Relaxed structures from a DFT study of Si3N4 (P63/m); β-Si3N4-type structure, in uniaxial strain normal to (10-10)

They can include metastable forms, forms that only their symmetry keeps from distorting, and reference structures, such as a clean host or a free molecule. Many lattices were held, and may come from another functional.

The crystal (Si3N4), relaxed in r2SCAN with its uniaxial tensile strain held at 1.2% and no other strain:
{"group": "P2_1/m", "cell": {"a": 7.603, "b": 2.904, "c": 7.672, "beta": 119.7}, "sites": [["N", "2e", 0.0309, 0.25, 0.7011], ["N", "2e", 0.3004, 0.25, 0.3325], ["N", "2e", 0.3288, 0.75, 0.0315], ["N", "2e", 0.3338, 0.75, 0.6678], ["Si", "2e", 0.1757, 0.75, 0.7709], ["Si", "2e", 0.2317, 0.75, 0.4086], ["Si", "2e", 0.4053, 0.25, 0.1759]]}

The crystal (Si3N4), relaxed in r2SCAN with its uniaxial tensile strain held at 3% and no other strain:
{"group": "P2_1/m", "cell": {"a": 7.603, "b": 2.904, "c": 7.774, "beta": 119.26}, "sites": [["N", "2e", 0.0307, 0.25, 0.7014], ["N", "2e", 0.3022, 0.25, 0.3356], ["N", "2e", 0.3271, 0.75, 0.0319], ["N", "2e", 0.3346, 0.75, 0.6691], ["Si", "2e", 0.1762, 0.75, 0.773], ["Si", "2e", 0.2329, 0.75, 0.4118], ["Si", "2e", 0.4042, 0.25, 0.1766]]}

The crystal (Si3N4), relaxed in r2SCAN with its uniaxial tensile strain held at 6% and no other strain:
{"group": "P2_1/m", "cell": {"a": 7.603, "b": 2.904, "c": 7.947, "beta": 118.56}, "sites": [["N", "2e", 0.1644, 0.25, 0.3293], ["N", "2e", 0.1755, 0.25, 0.9673], ["N", "2e", 0.1953, 0.75, 0.6602], ["N", "2e", 0.4696, 0.75, 0.2976], ["Si", "2e", 0.0973, 0.75, 0.8223], ["Si", "2e", 0.2654, 0.25, 0.5838], ["Si", "2e", 0.323, 0.25, 0.224]]}

The crystal (Si3N4), relaxed in r2SCAN with its uniaxial tensile strain held at 9% and no other strain:
{"group": "P2_1/m", "cell": {"a": 7.603, "b": 2.904, "c": 8.118, "beta": 117.86}, "sites": [["N", "2e", 0.0303, 0.25, 0.7036], ["N", "2e", 0.3067, 0.25, 0.343], ["N", "2e", 0.3227, 0.75, 0.0338], ["N", "2e", 0.3363, 0.75, 0.6718], ["Si", "2e", 0.1777, 0.75, 0.7784], ["Si", "2e", 0.2358, 0.75, 0.4191], ["Si", "2e", 0.4018, 0.25, 0.1786]]}

The crystal (Si3N4), relaxed in r2SCAN with its uniaxial tensile strain held at 12% and no other strain:
{"group": "P2_1/m", "cell": {"a": 7.603, "b": 2.904, "c": 8.287, "beta": 117.14}, "sites": [["N", "2e", 0.0302, 0.25, 0.7049], ["N", "2e", 0.3081, 0.25, 0.3458], ["N", "2e", 0.3218, 0.75, 0.0354], ["N", "2e", 0.3373, 0.75, 0.6734], ["Si", "2e", 0.1778, 0.75, 0.7801], ["Si", "2e", 0.2368, 0.75, 0.4215], ["Si", "2e", 0.4009, 0.25, 0.1792]]}

The crystal (Si3N4), relaxed in r2SCAN with its uniaxial tensile strain held at 15% and no other strain:
{"group": "P2_1/m", "cell": {"a": 7.603, "b": 2.904, "c": 8.461, "beta": 116.5}, "sites": [["N", "2e", 0.0303, 0.25, 0.7063], ["N", "2e", 0.309, 0.25, 0.3478], ["N", "2e", 0.3216, 0.75, 0.0372], ["N", "2e", 0.3385, 0.75, 0.6745], ["Si", "2e", 0.1779, 0.75, 0.7805], ["Si", "2e", 0.2376, 0.75, 0.4225], ["Si", "2e", 0.4002, 0.25, 0.1794]]}

The crystal (Si3N4), relaxed in r2SCAN with its uniaxial tensile strain held at 21% and no other strain, with forces of up to 0.11 eV/Å left:
{"group": "P2_1/m", "cell": {"a": 7.603, "b": 2.904, "c": 8.822, "beta": 115.43}, "sites": [["N", "2e", 0.0293, 0.25, 0.705], ["N", "2e", 0.3113, 0.25, 0.3516], ["N", "2e", 0.3249, 0.75, 0.0468], ["N", "2e", 0.3408, 0.75, 0.6771], ["Si", "2e", 0.1762, 0.75, 0.7725], ["Si", "2e", 0.2383, 0.75, 0.4193], ["Si", "2e", 0.4014, 0.25, 0.1796]]}

The crystal (Si3N4), relaxed in r2SCAN with its uniaxial tensile strain held at 24% and no other strain:
{"group": "P2_1/m", "cell": {"a": 7.603, "b": 2.904, "c": 8.884, "beta": 113.21}, "sites": [["N", "2e", 0.0431, 0.75, 0.3599], ["N", "2e", 0.2559, 0.75, 0.8957], ["N", "2e", 0.3123, 0.25, 0.6371], ["N", "2e", 0.3479, 0.25, 0.3326], ["Si", "2e", 0.1683, 0.25, 0.4258], ["Si", "2e", 0.2051, 0.25, 0.7953], ["Si", "2e", 0.4522, 0.75, 0.3065]]}

The crystal (Si3N4), relaxed in r2SCAN with its uniaxial tensile strain held at 22.5% and no other strain:
{"group": "P2_1/m", "cell": {"a": 7.603, "b": 2.904, "c": 8.845, "beta": 114.23}, "sites": [["N", "2e", 0.0416, 0.75, 0.36], ["N", "2e", 0.2602, 0.75, 0.9061], ["N", "2e", 0.3178, 0.25, 0.6445], ["N", "2e", 0.3436, 0.25, 0.3292], ["Si", "2e", 0.1704, 0.25, 0.4278], ["Si", "2e", 0.2091, 0.25, 0.8007], ["Si", "2e", 0.4425, 0.75, 0.2945]]}

The crystal (Si3N4), relaxed in r2SCAN with its uniaxial tensile strain held at 21.75% and no other strain:
{"group": "P2_1/m", "cell": {"a": 7.603, "b": 2.904, "c": 8.829, "beta": 114.76}, "sites": [["N", "2e", 0.1587, 0.75, 0.674], ["N", "2e", 0.1792, 0.75, 0.3509], ["N", "2e", 0.2379, 0.25, 0.0866], ["N", "2e", 0.4587, 0.25, 0.6403], ["Si", "2e", 0.0638, 0.25, 0.7148], ["Si", "2e", 0.2897, 0.75, 0.1959], ["Si", "2e", 0.3276, 0.75, 0.5711]]}

The crystal (Si3N4), relaxed in r2SCAN with its uniaxial tensile strain held at 19.5% and no other strain:
{"group": "P2_1/m", "cell": {"a": 7.603, "b": 2.904, "c": 8.734, "beta": 115.72}, "sites": [["N", "2e", 0.0287, 0.25, 0.7038], ["N", "2e", 0.3117, 0.25, 0.3523], ["N", "2e", 0.3247, 0.75, 0.0458], ["N", "2e", 0.339, 0.75, 0.6741], ["Si", "2e", 0.1751, 0.75, 0.7726], ["Si", "2e", 0.2406, 0.75, 0.4236], ["Si", "2e", 0.4005, 0.25, 0.1808]]}

The crystal (Si3N4), relaxed in r2SCAN with its uniaxial tensile strain held at 21% and no other strain:
{"group": "P2_1/m", "cell": {"a": 7.603, "b": 2.904, "c": 8.797, "beta": 115.07}, "sites": [["N", "2e", 0.0414, 0.75, 0.3585], ["N", "2e", 0.2646, 0.75, 0.9216], ["N", "2e", 0.3232, 0.25, 0.6537], ["N", "2e", 0.339, 0.25, 0.3213], ["Si", "2e", 0.1753, 0.25, 0.4288], ["Si", "2e", 0.2115, 0.25, 0.8075], ["Si", "2e", 0.43, 0.75, 0.2739]]}

The crystal (Si3N4), relaxed in r2SCAN with its uniaxial tensile strain held at 18% and no other strain:
{"group": "P2_1/m", "cell": {"a": 7.603, "b": 2.904, "c": 8.643, "beta": 115.97}, "sites": [["N", "2e", 0.1608, 0.25, 0.3249], ["N", "2e", 0.1774, 0.25, 0.9586], ["N", "2e", 0.1893, 0.75, 0.6495], ["N", "2e", 0.4703, 0.75, 0.2941], ["Si", "2e", 0.1, 0.75, 0.8201], ["Si", "2e", 0.2608, 0.25, 0.577], ["Si", "2e", 0.3231, 0.25, 0.2227]]}

The crystal (Si3N4), relaxed in r2SCAN with its uniaxial tensile strain held at 20.25% and no other strain:
{"group": "P2_1/m", "cell": {"a": 7.603, "b": 2.904, "c": 8.779, "beta": 115.59}, "sites": [["N", "2e", 0.0279, 0.25, 0.7018], ["N", "2e", 0.3124, 0.25, 0.3533], ["N", "2e", 0.3262, 0.75, 0.0489], ["N", "2e", 0.3387, 0.75, 0.6729], ["Si", "2e", 0.1738, 0.75, 0.7687], ["Si", "2e", 0.2419, 0.75, 0.4243], ["Si", "2e", 0.4007, 0.25, 0.1813]]}

The crystal (Si3N4), relaxed in PBEsol with its uniaxial tensile strain held at 1.2% and no other strain:
{"group": "P2_1/m", "cell": {"a": 7.629, "b": 2.911, "c": 7.698, "beta": 119.7}, "sites": [["N", "2e", 0.0293, 0.25, 0.6998], ["N", "2e", 0.3018, 0.25, 0.3324], ["N", "2e", 0.3286, 0.75, 0.03], ["N", "2e", 0.3338, 0.75, 0.6678], ["Si", "2e", 0.1743, 0.75, 0.7693], ["Si", "2e", 0.2335, 0.75, 0.409], ["Si", "2e", 0.4057, 0.25, 0.1746]]}

The crystal (Si3N4), relaxed in PBEsol with its uniaxial tensile strain held at 3% and no other strain:
{"group": "P2_1/m", "cell": {"a": 7.629, "b": 2.911, "c": 7.801, "beta": 119.27}, "sites": [["N", "2e", 0.0291, 0.25, 0.7004], ["N", "2e", 0.3036, 0.25, 0.3354], ["N", "2e", 0.3267, 0.75, 0.0306], ["N", "2e", 0.3344, 0.75, 0.669], ["Si", "2e", 0.175, 0.75, 0.7716], ["Si", "2e", 0.2347, 0.75, 0.4122], ["Si", "2e", 0.4047, 0.25, 0.1755]]}

The crystal (Si3N4), relaxed in PBEsol with its uniaxial tensile strain held at 6% and no other strain:
{"group": "P2_1/m", "cell": {"a": 7.629, "b": 2.911, "c": 7.973, "beta": 118.56}, "sites": [["N", "2e", 0.029, 0.25, 0.7016], ["N", "2e", 0.3061, 0.25, 0.3398], ["N", "2e", 0.3243, 0.75, 0.0316], ["N", "2e", 0.3353, 0.75, 0.6707], ["Si", "2e", 0.1761, 0.75, 0.7752], ["Si", "2e", 0.2362, 0.75, 0.4167], ["Si", "2e", 0.4033, 0.25, 0.1769]]}

The crystal (Si3N4), relaxed in PBEsol with its uniaxial tensile strain held at 9% and no other strain:
{"group": "P2_1/m", "cell": {"a": 7.629, "b": 2.911, "c": 8.147, "beta": 117.87}, "sites": [["N", "2e", 0.029, 0.25, 0.7032], ["N", "2e", 0.3077, 0.25, 0.3429], ["N", "2e", 0.3226, 0.75, 0.0325], ["N", "2e", 0.3362, 0.75, 0.672], ["Si", "2e", 0.1768, 0.75, 0.7777], ["Si", "2e", 0.2375, 0.75, 0.4201], ["Si", "2e", 0.4021, 0.25, 0.1779]]}

The crystal (Si3N4), relaxed in PBEsol with its uniaxial tensile strain held at 12% and no other strain:
{"group": "P2_1/m", "cell": {"a": 7.629, "b": 2.911, "c": 8.32, "beta": 117.2}, "sites": [["N", "2e", 0.0291, 0.25, 0.7046], ["N", "2e", 0.3094, 0.25, 0.346], ["N", "2e", 0.3217, 0.75, 0.0342], ["N", "2e", 0.3372, 0.75, 0.6733], ["Si", "2e", 0.1773, 0.75, 0.7795], ["Si", "2e", 0.2383, 0.75, 0.4222], ["Si", "2e", 0.4012, 0.25, 0.1786]]}

The crystal (Si3N4), relaxed in PBEsol with its uniaxial tensile strain held at 15% and no other strain:
{"group": "P2_1/m", "cell": {"a": 7.629, "b": 2.911, "c": 8.496, "beta": 116.58}, "sites": [["N", "2e", 0.0293, 0.25, 0.706], ["N", "2e", 0.3109, 0.25, 0.3487], ["N", "2e", 0.3214, 0.75, 0.0365], ["N", "2e", 0.3382, 0.75, 0.6745], ["Si", "2e", 0.1777, 0.75, 0.7803], ["Si", "2e", 0.2391, 0.75, 0.4235], ["Si", "2e", 0.4007, 0.25, 0.1792]]}

The crystal (Si3N4), relaxed in PBEsol with its uniaxial tensile strain held at 18% and no other strain:
{"group": "P2_1/m", "cell": {"a": 7.629, "b": 2.911, "c": 8.671, "beta": 115.96}, "sites": [["N", "2e", 0.0292, 0.25, 0.7066], ["N", "2e", 0.3118, 0.25, 0.3503], ["N", "2e", 0.3222, 0.75, 0.0399], ["N", "2e", 0.3392, 0.75, 0.6756], ["Si", "2e", 0.1773, 0.75, 0.779], ["Si", "2e", 0.2394, 0.75, 0.4231], ["Si", "2e", 0.401, 0.25, 0.1794]]}

The crystal (Si3N4), relaxed in PBEsol with its uniaxial tensile strain held at 21% and no other strain, with forces of up to 0.12 eV/Å left:
{"group": "P2_1/m", "cell": {"a": 7.629, "b": 2.911, "c": 8.854, "beta": 115.46}, "sites": [["N", "2e", 0.0284, 0.25, 0.7049], ["N", "2e", 0.3129, 0.25, 0.3521], ["N", "2e", 0.3253, 0.75, 0.046], ["N", "2e", 0.3401, 0.75, 0.6762], ["Si", "2e", 0.176, 0.75, 0.7732], ["Si", "2e", 0.2399, 0.75, 0.4212], ["Si", "2e", 0.402, 0.25, 0.1798]]}

The crystal (Si3N4), relaxed in PBEsol with its uniaxial tensile strain held at 24% and no other strain:
{"group": "P2_1/m", "cell": {"a": 7.629, "b": 2.911, "c": 8.932, "beta": 113.49}, "sites": [["N", "2e", 0.0401, 0.75, 0.3612], ["N", "2e", 0.2573, 0.75, 0.8987], ["N", "2e", 0.3137, 0.25, 0.6398], ["N", "2e", 0.3464, 0.25, 0.3365], ["Si", "2e", 0.1666, 0.25, 0.4289], ["Si", "2e", 0.2075, 0.25, 0.797], ["Si", "2e", 0.4505, 0.75, 0.3087]]}

The crystal (Si3N4), relaxed in PBEsol with its uniaxial tensile strain held at 22.5% and no other strain:
{"group": "P2_1/m", "cell": {"a": 7.629, "b": 2.911, "c": 8.879, "beta": 114.29}, "sites": [["N", "2e", 0.0393, 0.75, 0.3601], ["N", "2e", 0.2623, 0.75, 0.9089], ["N", "2e", 0.3181, 0.25, 0.6459], ["N", "2e", 0.3427, 0.25, 0.3313], ["Si", "2e", 0.1694, 0.25, 0.4293], ["Si", "2e", 0.211, 0.25, 0.8018], ["Si", "2e", 0.4412, 0.75, 0.2945]]}

The crystal (Si3N4), relaxed in PBEsol with its uniaxial tensile strain held at 21.75% and no other strain:
{"group": "P2_1/m", "cell": {"a": 7.629, "b": 2.911, "c": 8.858, "beta": 114.77}, "sites": [["N", "2e", 0.1593, 0.75, 0.6729], ["N", "2e", 0.1793, 0.75, 0.3499], ["N", "2e", 0.2349, 0.25, 0.0832], ["N", "2e", 0.4604, 0.25, 0.6406], ["Si", "2e", 0.0653, 0.25, 0.717], ["Si", "2e", 0.2874, 0.75, 0.1945], ["Si", "2e", 0.3279, 0.75, 0.5699]]}

The crystal (Si3N4), relaxed in PBEsol with its uniaxial tensile strain held at 21.37% and no other strain:
{"group": "P2_1/m", "cell": {"a": 7.629, "b": 2.911, "c": 8.844, "beta": 114.95}, "sites": [["N", "2e", 0.1609, 0.75, 0.6762], ["N", "2e", 0.1776, 0.75, 0.347], ["N", "2e", 0.2336, 0.25, 0.0786], ["N", "2e", 0.4606, 0.25, 0.6413], ["Si", "2e", 0.0689, 0.25, 0.7231], ["Si", "2e", 0.2869, 0.75, 0.1925], ["Si", "2e", 0.3268, 0.75, 0.5701]]}

The crystal (Si3N4), relaxed in PBEsol with its uniaxial tensile strain held at 21% and no other strain:
{"group": "P2_1/m", "cell": {"a": 7.629, "b": 2.911, "c": 8.832, "beta": 115.16}, "sites": [["N", "2e", 0.0396, 0.75, 0.3582], ["N", "2e", 0.268, 0.75, 0.9266], ["N", "2e", 0.3243, 0.25, 0.6562], ["N", "2e", 0.337, 0.25, 0.3199], ["Si", "2e", 0.1755, 0.25, 0.4299], ["Si", "2e", 0.214, 0.25, 0.8093], ["Si", "2e", 0.4263, 0.75, 0.2687]]}

The crystal (Si3N4), relaxed in PBEsol with its uniaxial tensile strain held at 20.49% and no other strain:
{"group": "P2_1/m", "cell": {"a": 7.629, "b": 2.911, "c": 8.823, "beta": 115.54}, "sites": [["N", "2e", 0.0283, 0.25, 0.7048], ["N", "2e", 0.313, 0.25, 0.3522], ["N", "2e", 0.325, 0.75, 0.0454], ["N", "2e", 0.3396, 0.75, 0.6755], ["Si", "2e", 0.1759, 0.75, 0.7736], ["Si", "2e", 0.2404, 0.75, 0.4224], ["Si", "2e", 0.4017, 0.25, 0.1801]]}

The crystal (Si3N4), relaxed in PBEsol with its uniaxial tensile strain held at 20.49% and no other strain:
{"group": "P2_1/m", "cell": {"a": 7.629, "b": 2.911, "c": 8.825, "beta": 115.57}, "sites": [["N", "2e", 0.1694, 0.75, 0.6927], ["N", "2e", 0.1702, 0.75, 0.3342], ["N", "2e", 0.2258, 0.25, 0.0575], ["N", "2e", 0.4601, 0.25, 0.6441], ["Si", "2e", 0.0871, 0.25, 0.7548], ["Si", "2e", 0.2831, 0.75, 0.1847], ["Si", "2e", 0.3196, 0.75, 0.5714]]}

The crystal (Si3N4), relaxed in PBEsol with its uniaxial tensile strain held at 19.98% and no other strain:
{"group": "P2_1/m", "cell": {"a": 7.629, "b": 2.911, "c": 8.793, "beta": 115.64}, "sites": [["N", "2e", 0.0278, 0.25, 0.7036], ["N", "2e", 0.3134, 0.25, 0.3528], ["N", "2e", 0.3249, 0.75, 0.0454], ["N", "2e", 0.3391, 0.75, 0.674], ["Si", "2e", 0.1752, 0.75, 0.7726], ["Si", "2e", 0.2419, 0.75, 0.4245], ["Si", "2e", 0.401, 0.25, 0.1805]]}

The crystal (Si3N4), relaxed in RPBE with its uniaxial tensile strain held at 1.2% and no other strain:
{"group": "P2_1/m", "cell": {"a": 7.696, "b": 2.938, "c": 7.766, "beta": 119.7}, "sites": [["N", "2e", 0.1662, 0.25, 0.8323], ["N", "2e", 0.1715, 0.25, 0.4683], ["N", "2e", 0.2001, 0.75, 0.1678], ["N", "2e", 0.4689, 0.75, 0.7983], ["Si", "2e", 0.0947, 0.75, 0.3239], ["Si", "2e", 0.2685, 0.25, 0.0916], ["Si", "2e", 0.3241, 0.25, 0.7289]]}

The crystal (Si3N4), relaxed in RPBE with its uniaxial tensile strain held at 3% and no other strain:
{"group": "P2_1/m", "cell": {"a": 7.696, "b": 2.938, "c": 7.87, "beta": 119.27}, "sites": [["N", "2e", 0.1656, 0.25, 0.8311], ["N", "2e", 0.1733, 0.25, 0.4679], ["N", "2e", 0.1983, 0.75, 0.1649], ["N", "2e", 0.4691, 0.75, 0.7978], ["Si", "2e", 0.0956, 0.75, 0.3232], ["Si", "2e", 0.2673, 0.25, 0.0885], ["Si", "2e", 0.3236, 0.25, 0.7268]]}

The crystal (Si3N4), relaxed in RPBE with its uniaxial tensile strain held at 6% and no other strain:
{"group": "P2_1/m", "cell": {"a": 7.696, "b": 2.938, "c": 8.044, "beta": 118.56}, "sites": [["N", "2e", 0.1647, 0.25, 0.8296], ["N", "2e", 0.1757, 0.25, 0.467], ["N", "2e", 0.1957, 0.75, 0.1606], ["N", "2e", 0.4693, 0.75, 0.7968], ["Si", "2e", 0.0969, 0.75, 0.3221], ["Si", "2e", 0.2657, 0.25, 0.0843], ["Si", "2e", 0.3227, 0.25, 0.7236]]}

The crystal (Si3N4), relaxed in RPBE with its uniaxial tensile strain held at 9% and no other strain:
{"group": "P2_1/m", "cell": {"a": 7.696, "b": 2.938, "c": 8.219, "beta": 117.88}, "sites": [["N", "2e", 0.1638, 0.25, 0.8283], ["N", "2e", 0.1776, 0.25, 0.4661], ["N", "2e", 0.194, 0.75, 0.1574], ["N", "2e", 0.4695, 0.75, 0.7953], ["Si", "2e", 0.0982, 0.75, 0.3213], ["Si", "2e", 0.2643, 0.25, 0.0811], ["Si", "2e", 0.3222, 0.25, 0.7215]]}

The crystal (Si3N4), relaxed in RPBE with its uniaxial tensile strain held at 12% and no other strain:
{"group": "P2_1/m", "cell": {"a": 7.696, "b": 2.938, "c": 8.394, "beta": 117.21}, "sites": [["N", "2e", 0.0305, 0.25, 0.7059], ["N", "2e", 0.3077, 0.25, 0.3454], ["N", "2e", 0.3216, 0.75, 0.0355], ["N", "2e", 0.3373, 0.75, 0.6732], ["Si", "2e", 0.178, 0.75, 0.7798], ["Si", "2e", 0.2367, 0.75, 0.4207], ["Si", "2e", 0.401, 0.25, 0.1791]]}

The crystal (Si3N4), relaxed in RPBE with its uniaxial tensile strain held at 15% and no other strain:
{"group": "P2_1/m", "cell": {"a": 7.696, "b": 2.938, "c": 8.572, "beta": 116.59}, "sites": [["N", "2e", 0.0306, 0.25, 0.7071], ["N", "2e", 0.3091, 0.25, 0.348], ["N", "2e", 0.3214, 0.75, 0.0379], ["N", "2e", 0.3384, 0.75, 0.6746], ["Si", "2e", 0.1782, 0.75, 0.78], ["Si", "2e", 0.2374, 0.75, 0.4216], ["Si", "2e", 0.4006, 0.25, 0.1794]]}

The crystal (Si3N4), relaxed in RPBE with its uniaxial tensile strain held at 18% and no other strain:
{"group": "P2_1/m", "cell": {"a": 7.696, "b": 2.938, "c": 8.748, "beta": 115.96}, "sites": [["N", "2e", 0.0305, 0.25, 0.2072], ["N", "2e", 0.3099, 0.25, 0.8495], ["N", "2e", 0.3226, 0.75, 0.5418], ["N", "2e", 0.3395, 0.75, 0.1759], ["Si", "2e", 0.1777, 0.75, 0.2777], ["Si", "2e", 0.2374, 0.75, 0.9202], ["Si", "2e", 0.4012, 0.25, 0.6793]]}

The crystal (Si3N4), relaxed in RPBE with its uniaxial tensile strain held at 21% and no other strain:
{"group": "P2_1/m", "cell": {"a": 7.696, "b": 2.938, "c": 8.879, "beta": 114.73}, "sites": [["N", "2e", 0.0415, 0.75, 0.8581], ["N", "2e", 0.2627, 0.75, 0.4151], ["N", "2e", 0.3199, 0.25, 0.149], ["N", "2e", 0.3412, 0.25, 0.825], ["Si", "2e", 0.1727, 0.25, 0.9276], ["Si", "2e", 0.2106, 0.25, 0.305], ["Si", "2e", 0.4373, 0.75, 0.785]]}

The crystal (Si3N4), relaxed in RPBE with its uniaxial tensile strain held at 19.5% and no other strain:
{"group": "P2_1/m", "cell": {"a": 7.696, "b": 2.938, "c": 8.842, "beta": 115.74}, "sites": [["N", "2e", 0.1599, 0.25, 0.8237], ["N", "2e", 0.1762, 0.25, 0.4557], ["N", "2e", 0.1896, 0.75, 0.1498], ["N", "2e", 0.4699, 0.75, 0.7934], ["Si", "2e", 0.0985, 0.75, 0.3209], ["Si", "2e", 0.2624, 0.25, 0.081], ["Si", "2e", 0.3228, 0.25, 0.7253]]}

The crystal (Si3N4), relaxed in RPBE with its uniaxial tensile strain held at 20.25% and no other strain:
{"group": "P2_1/m", "cell": {"a": 7.696, "b": 2.938, "c": 8.887, "beta": 115.6}, "sites": [["N", "2e", 0.0297, 0.25, 0.7055], ["N", "2e", 0.3106, 0.25, 0.3506], ["N", "2e", 0.3251, 0.75, 0.0468], ["N", "2e", 0.3401, 0.75, 0.6763], ["Si", "2e", 0.1765, 0.75, 0.7723], ["Si", "2e", 0.2376, 0.75, 0.4182], ["Si", "2e", 0.4022, 0.25, 0.1795]]}

The crystal (Si3N4), relaxed in RPBE with its uniaxial tensile strain held at 19.13% and no other strain:
{"group": "P2_1/m", "cell": {"a": 7.696, "b": 2.938, "c": 8.82, "beta": 115.8}, "sites": [["N", "2e", 0.0289, 0.25, 0.7036], ["N", "2e", 0.3113, 0.25, 0.3518], ["N", "2e", 0.3251, 0.75, 0.0467], ["N", "2e", 0.3388, 0.75, 0.6735], ["Si", "2e", 0.1752, 0.75, 0.771], ["Si", "2e", 0.2401, 0.75, 0.4222], ["Si", "2e", 0.4011, 0.25, 0.1806]]}

The crystal (Si3N4), relaxed in RPBE with its uniaxial tensile strain held at 18.75% and no other strain:
{"group": "P2_1/m", "cell": {"a": 7.696, "b": 2.938, "c": 8.796, "beta": 115.86}, "sites": [["N", "2e", 0.0297, 0.25, 0.7056], ["N", "2e", 0.3107, 0.25, 0.3507], ["N", "2e", 0.3238, 0.75, 0.0442], ["N", "2e", 0.3393, 0.75, 0.6749], ["Si", "2e", 0.1766, 0.75, 0.7743], ["Si", "2e", 0.2388, 0.75, 0.4211], ["Si", "2e", 0.4011, 0.25, 0.1798]]}

The crystal (Si3N4), relaxed in RPBE with its uniaxial tensile strain held at 18.44% and no other strain:
{"group": "P2_1/m", "cell": {"a": 7.696, "b": 2.938, "c": 8.777, "beta": 115.92}, "sites": [["N", "2e", 0.03, 0.25, 0.7062], ["N", "2e", 0.3105, 0.25, 0.3503], ["N", "2e", 0.3233, 0.75, 0.0431], ["N", "2e", 0.3394, 0.75, 0.6753], ["Si", "2e", 0.1771, 0.75, 0.7756], ["Si", "2e", 0.2383, 0.75, 0.4208], ["Si", "2e", 0.401, 0.25, 0.1796]]}
